Relaxed structures: P6322 Ni3N(0001) on F-43m BP(110)

4 cells of Ni3N(0001) on 5 of BP(110), with [11-20] along [001]; the film is strained by +1.1% and −0.9% in the plane and +0.1% along its normal. The learned potential PET-MAD placed the film on the substrate, for up to three pairs of terminations. DFT then relaxed up to 6 Å on each side of the interface, with the rest of the substrate held and the rest of the film rigid, and the same atoms of each slab alone.

The strained slab of P6322 Ni3N(0001) alone (24 N and 72 Ni atoms), relaxed in r2SCAN+rVV10:
96
Lattice="0 4.527 0 -16.0052 0 0 0 0 25.6" pbc="T T F"
Ni -10.991 0.007 7.141
Ni -2.989 0.008 7.141
Ni -9.613 2.149 7.138
Ni -1.609 2.149 7.138
Ni -14.993 2.271 7.141
Ni -12.187 2.251 7.14
Ni -6.99 2.271 7.141
Ni -4.184 2.252 7.14
Ni -13.614 4.412 7.139
Ni -5.611 4.412 7.139
Ni -8.186 4.515 7.14
Ni -0.183 4.514 7.14
N -13.596 1.484 7.931
N -5.593 1.485 7.93
N -9.594 3.748 7.931
N -1.592 3.748 7.931
Ni -14.912 0.697 9.158
Ni -12.25 0.739 9.15
Ni -9.607 0.709 9.163
Ni -6.909 0.697 9.158
Ni -4.247 0.739 9.15
Ni -1.604 0.71 9.163
Ni -13.608 2.973 9.163
Ni -10.91 2.961 9.158
Ni -8.248 3.002 9.15
Ni -5.606 2.973 9.163
Ni -2.908 2.961 9.158
Ni -0.246 3.002 9.151
N -8.251 1.471 10.181
N -0.249 1.472 10.181
N -12.253 3.735 10.181
N -4.25 3.735 10.181
Ni -14.922 2.249 11.249
Ni -9.61 2.216 11.24
Ni -6.919 2.249 11.249
Ni -1.607 2.216 11.24
Ni -13.611 4.48 11.24
Ni -10.92 4.513 11.249
Ni -5.608 4.48 11.24
Ni -2.918 4.513 11.249
Ni -12.239 2.209 11.255
Ni -4.237 2.209 11.255
Ni -8.238 4.473 11.255
Ni -0.236 4.473 11.255
N -13.595 1.473 12.296
N -5.592 1.473 12.296
N -9.594 3.737 12.296
N -1.591 3.737 12.296
Ni -12.242 0.726 13.346
Ni -4.239 0.726 13.346
Ni -8.24 2.989 13.346
Ni -0.238 2.989 13.346
Ni -14.922 0.692 13.353
Ni -9.611 0.732 13.362
Ni -6.92 0.692 13.353
Ni -1.608 0.732 13.362
Ni -13.612 2.996 13.362
Ni -10.921 2.956 13.353
Ni -5.609 2.996 13.362
Ni -2.918 2.956 13.353
N -8.251 1.469 14.406
N -0.248 1.469 14.406
N -12.252 3.732 14.406
N -4.25 3.732 14.406
Ni -9.613 2.22 15.439
Ni -1.611 2.22 15.439
Ni -14.912 2.251 15.446
Ni -6.909 2.251 15.446
Ni -13.615 4.484 15.439
Ni -10.91 4.514 15.446
Ni -5.612 4.484 15.439
Ni -2.908 4.514 15.446
Ni -12.244 2.2 15.455
Ni -4.241 2.2 15.455
Ni -8.243 4.463 15.455
Ni -0.24 4.463 15.455
N -13.594 1.469 16.537
N -5.591 1.469 16.537
N -9.593 3.733 16.537
N -1.59 3.733 16.537
Ni -14.953 0.698 17.567
Ni -12.237 0.69 17.568
Ni -6.951 0.698 17.567
Ni -4.234 0.69 17.568
Ni -9.595 0.751 17.581
Ni -1.593 0.751 17.581
Ni -13.596 3.014 17.581
Ni -10.952 2.961 17.567
Ni -8.236 2.954 17.568
Ni -5.594 3.014 17.581
Ni -2.95 2.961 17.567
Ni -0.233 2.954 17.568
N -8.251 1.449 18.46
N -0.249 1.449 18.46
N -12.252 3.713 18.46
N -4.25 3.713 18.46

The interface (70 B, 24 N, 72 Ni and 70 P atoms), relaxed in r2SCAN+rVV10:
236
Lattice="0 4.527 0 -16.0052 0 0 0 0 48" pbc="T T F"
P -12.804 1.087 7.239
P -9.603 1.087 7.239
P -6.402 1.087 7.239
P -3.201 1.087 7.239
P 0 1.087 7.239
B -14.404 2.029 7.709
B -11.203 2.029 7.709
B -8.002 2.029 7.709
B -4.801 2.029 7.709
B -1.599 2.029 7.709
B -12.804 0.004 8.957
B -9.603 0.004 8.957
B -6.402 0.004 8.957
B -3.201 0.004 8.957
B 0 0.004 8.957
P -14.405 3.427 8.98
P -11.204 3.427 8.98
P -8.002 3.427 8.98
P -4.801 3.427 8.98
P -1.6 3.427 8.98
P -12.803 1.128 10.577
P -9.602 1.128 10.577
P -6.401 1.128 10.577
P -3.2 1.128 10.577
P 0.001 1.128 10.577
B -14.404 2.262 10.59
B -11.203 2.262 10.59
B -8.002 2.262 10.59
B -4.801 2.262 10.59
B -1.599 2.262 10.59
B -12.804 0 12.184
B -9.603 0 12.184
B -6.402 0 12.184
B -3.201 0 12.184
B 0 0 12.184
P -14.405 3.395 12.184
P -11.204 3.395 12.184
P -8.003 3.395 12.184
P -4.802 3.395 12.184
P -1.601 3.395 12.184
P -12.804 1.132 13.784
P -9.603 1.132 13.784
P -6.402 1.132 13.784
P -3.201 1.132 13.784
P 0 1.132 13.784
B -14.405 2.264 13.784
B -11.204 2.264 13.784
B -8.003 2.264 13.784
B -4.802 2.264 13.784
B -1.601 2.264 13.784
B -12.804 0 15.385
B -9.603 0 15.385
B -6.402 0 15.385
B -3.201 0 15.385
B 0 0 15.385
P -14.405 3.395 15.385
P -11.204 3.395 15.385
P -8.003 3.395 15.385
P -4.802 3.395 15.385
P -1.601 3.395 15.385
P -12.804 1.132 16.985
P -9.603 1.132 16.985
P -6.402 1.132 16.985
P -3.201 1.132 16.985
P 0 1.132 16.985
B -14.405 2.264 16.985
B -11.204 2.264 16.985
B -8.003 2.264 16.985
B -4.802 2.264 16.985
B -1.601 2.264 16.985
B -12.804 0 18.586
B -9.603 0 18.586
B -6.402 0 18.586
B -3.201 0 18.586
B 0 0 18.586
P -14.405 3.395 18.586
P -11.204 3.395 18.586
P -8.003 3.395 18.586
P -4.802 3.395 18.586
P -1.601 3.395 18.586
P -12.804 1.132 20.186
P -9.603 1.132 20.186
P -6.402 1.132 20.186
P -3.201 1.132 20.186
P 0 1.132 20.186
B -14.405 2.264 20.186
B -11.204 2.264 20.186
B -8.003 2.264 20.186
B -4.802 2.264 20.186
B -1.601 2.264 20.186
B -12.804 0 21.787
B -9.603 0 21.787
B -6.402 0 21.787
B -3.201 0 21.787
B 0 0 21.787
P -14.405 3.395 21.787
P -11.204 3.395 21.787
P -8.003 3.395 21.787
P -4.802 3.395 21.787
P -1.601 3.395 21.787
P -15.998 1.13 23.411
P -12.81 1.136 23.387
P -9.598 1.139 23.378
P -6.396 1.136 23.378
P -3.196 1.13 23.386
B -14.406 2.273 23.409
B -11.204 2.264 23.379
B -7.997 2.266 23.378
B -4.796 2.261 23.381
B -1.592 2.26 23.382
B -12.801 0.01 24.988
B -9.596 0.01 24.972
B -6.392 0 24.966
B 0.001 0.004 25.039
P -14.406 3.398 25.04
P -11.197 3.415 24.96
P -7.987 3.408 24.971
P -4.801 3.393 24.98
P -1.589 3.391 24.976
B -3.191 4.51 24.977
P -9.571 1.184 26.548
B -4.798 2.221 26.547
B -7.974 2.254 26.54
P -6.392 1.099 26.576
P -3.205 1.139 26.56
P -12.777 1.156 26.575
B -11.177 2.308 26.553
B -1.612 2.264 26.555
P -0.011 1.126 26.695
B -14.404 2.239 26.658
P -1.691 3.441 28.106
P -11.079 3.528 28.085
B -6.371 4.384 28.135
B -12.793 0.048 28.217
B -9.5 0.131 28.153
B -3.258 0.054 28.152
P -8.052 3.331 28.179
P -4.716 3.288 28.193
P -14.401 3.369 28.295
B -0.024 4.446 28.272
N -12.954 0.933 29.393
N -2.062 2.475 29.444
N -6.307 0.44 29.497
N -10.627 2.655 29.463
Ni -9.042 1.691 29.591
Ni -3.742 1.646 29.664
Ni -14.316 1.933 30.078
Ni -15.576 4.107 30.304
Ni -6.494 1.93 30.409
Ni -4.985 4.054 30.429
Ni -0.879 1.564 30.471
Ni -11.767 1.784 30.525
Ni -2.404 3.991 30.509
Ni -7.676 4.171 30.467
Ni -10.235 4.097 30.605
Ni -13.071 4.134 30.678
N -15.582 2.55 31.344
N -3.647 0.403 31.431
N -11.589 0.271 31.649
N -7.654 2.69 31.581
Ni -0.93 3.339 32.441
Ni -15.559 1.041 32.454
Ni -7.664 1.131 32.547
Ni -2.299 1.085 32.493
Ni -4.948 1.159 32.474
Ni -6.26 3.381 32.536
Ni -12.948 1.096 32.642
Ni -10.243 1.103 32.564
Ni -14.332 3.266 32.567
Ni -11.655 3.273 32.622
Ni -8.951 3.385 32.613
Ni -3.644 3.39 32.562
N -2.265 2.606 33.547
N -14.309 0.29 33.613
N -6.264 0.385 33.579
N -10.261 2.594 33.664
Ni -0.938 1.832 34.613
Ni -3.615 1.859 34.624
Ni -15.684 4.11 34.632
Ni -4.949 4.112 34.642
Ni -2.27 4.115 34.646
Ni -14.291 1.821 34.678
Ni -8.931 1.799 34.673
Ni -11.634 1.864 34.688
Ni -6.247 1.887 34.651
Ni -12.97 4.056 34.673
Ni -10.26 4.129 34.687
Ni -7.591 4.138 34.657
N -11.623 0.337 35.71
N -3.621 0.337 35.71
N -15.625 2.601 35.71
N -7.622 2.601 35.71
Ni -15.643 1.077 36.764
Ni -12.953 1.12 36.756
Ni -10.264 1.075 36.751
Ni -7.64 1.077 36.764
Ni -4.95 1.12 36.756
Ni -2.261 1.075 36.751
Ni -14.265 3.338 36.751
Ni -11.641 3.341 36.764
Ni -6.263 3.338 36.751
Ni -3.639 3.341 36.764
Ni -8.952 3.383 36.756
Ni -0.949 3.383 36.756
N -14.282 0.337 37.809
N -6.28 0.337 37.809
N -10.281 2.6 37.809
N -2.279 2.6 37.809
Ni -11.633 1.847 38.837
Ni -8.943 1.831 38.844
Ni -3.63 1.847 38.837
Ni -0.94 1.831 38.844
Ni -15.634 4.11 38.837
Ni -12.944 4.094 38.844
Ni -7.631 4.11 38.837
Ni -4.942 4.094 38.844
Ni -14.284 1.86 38.853
Ni -6.282 1.86 38.853
Ni -10.283 4.124 38.853
Ni -2.28 4.124 38.853
N -11.624 0.348 40.035
N -3.621 0.348 40.035
N -15.625 2.611 40.035
N -7.623 2.611 40.035
Ni -15.647 1.018 40.865
Ni -7.644 1.018 40.865
Ni -13.017 1.142 40.855
Ni -10.214 1.117 40.853
Ni -5.014 1.142 40.855
Ni -2.212 1.117 40.853
Ni -11.646 3.282 40.865
Ni -3.643 3.282 40.865
Ni -14.216 3.38 40.853
Ni -9.015 3.405 40.855
Ni -6.213 3.38 40.853
Ni -1.013 3.405 40.855

The strained slab of P6322 Ni3N(0001) alone (24 N and 72 Ni atoms), relaxed in r2SCAN+rVV10:
96
Lattice="0 4.527 0 -16.0052 0 0 0 0 25.6" pbc="T T F"
N -14.251 0.34 7.182
N -6.248 0.34 7.181
N -10.249 2.603 7.181
N -2.247 2.603 7.181
Ni -14.247 1.847 8.046
Ni -6.244 1.846 8.046
Ni -11.583 1.894 8.04
Ni -3.58 1.894 8.04
Ni -10.245 4.11 8.046
Ni -2.243 4.11 8.046
Ni -15.584 4.157 8.04
Ni -7.582 4.157 8.04
Ni -8.944 1.858 8.05
Ni -0.942 1.858 8.05
Ni -12.946 4.122 8.05
Ni -4.943 4.122 8.05
N -11.593 0.357 9.086
N -3.59 0.357 9.086
N -15.594 2.62 9.086
N -7.592 2.62 9.086
Ni -15.621 1.101 10.161
Ni -12.913 1.144 10.154
Ni -10.236 1.084 10.15
Ni -7.618 1.101 10.161
Ni -4.91 1.144 10.154
Ni -2.233 1.084 10.15
Ni -14.237 3.347 10.15
Ni -6.234 3.347 10.15
Ni -11.62 3.364 10.161
Ni -8.912 3.408 10.154
Ni -3.617 3.364 10.161
Ni -0.909 3.408 10.154
N -14.251 0.357 11.196
N -6.249 0.357 11.196
N -10.25 2.621 11.196
N -2.247 2.621 11.196
Ni -11.604 1.88 12.246
Ni -3.601 1.88 12.246
Ni -15.605 4.143 12.246
Ni -7.602 4.143 12.246
Ni -8.923 1.843 12.251
Ni -0.92 1.843 12.251
Ni -14.24 1.877 12.257
Ni -6.237 1.877 12.257
Ni -12.924 4.106 12.251
Ni -10.238 4.141 12.257
Ni -4.922 4.106 12.251
Ni -2.236 4.141 12.257
N -11.594 0.357 13.306
N -3.592 0.357 13.306
N -15.596 2.62 13.306
N -7.593 2.62 13.306
Ni -10.235 1.094 14.346
Ni -2.232 1.094 14.346
Ni -14.236 3.358 14.346
Ni -6.233 3.358 14.346
Ni -15.614 1.096 14.36
Ni -12.924 1.139 14.352
Ni -7.611 1.096 14.36
Ni -4.921 1.139 14.352
Ni -11.612 3.36 14.36
Ni -8.922 3.402 14.352
Ni -3.61 3.36 14.36
Ni -0.92 3.402 14.352
N -14.253 0.356 15.405
N -6.251 0.356 15.405
N -10.252 2.62 15.405
N -2.249 2.62 15.405
Ni -14.255 1.88 16.449
Ni -11.603 1.866 16.432
Ni -8.914 1.85 16.439
Ni -6.252 1.88 16.449
Ni -3.601 1.866 16.432
Ni -0.911 1.85 16.439
Ni -15.605 4.129 16.432
Ni -12.915 4.114 16.439
Ni -10.254 4.143 16.449
Ni -7.602 4.129 16.432
Ni -4.912 4.114 16.439
Ni -2.251 4.143 16.449
N -11.595 0.367 17.631
N -3.592 0.367 17.631
N -15.596 2.63 17.631
N -7.594 2.63 17.631
Ni -10.185 1.136 18.449
Ni -2.183 1.136 18.449
Ni -14.186 3.399 18.449
Ni -6.184 3.399 18.449
Ni -15.618 1.038 18.46
Ni -7.615 1.038 18.46
Ni -12.988 1.161 18.45
Ni -4.985 1.161 18.45
Ni -11.616 3.301 18.46
Ni -3.614 3.301 18.46
Ni -8.986 3.424 18.45
Ni -0.984 3.424 18.45
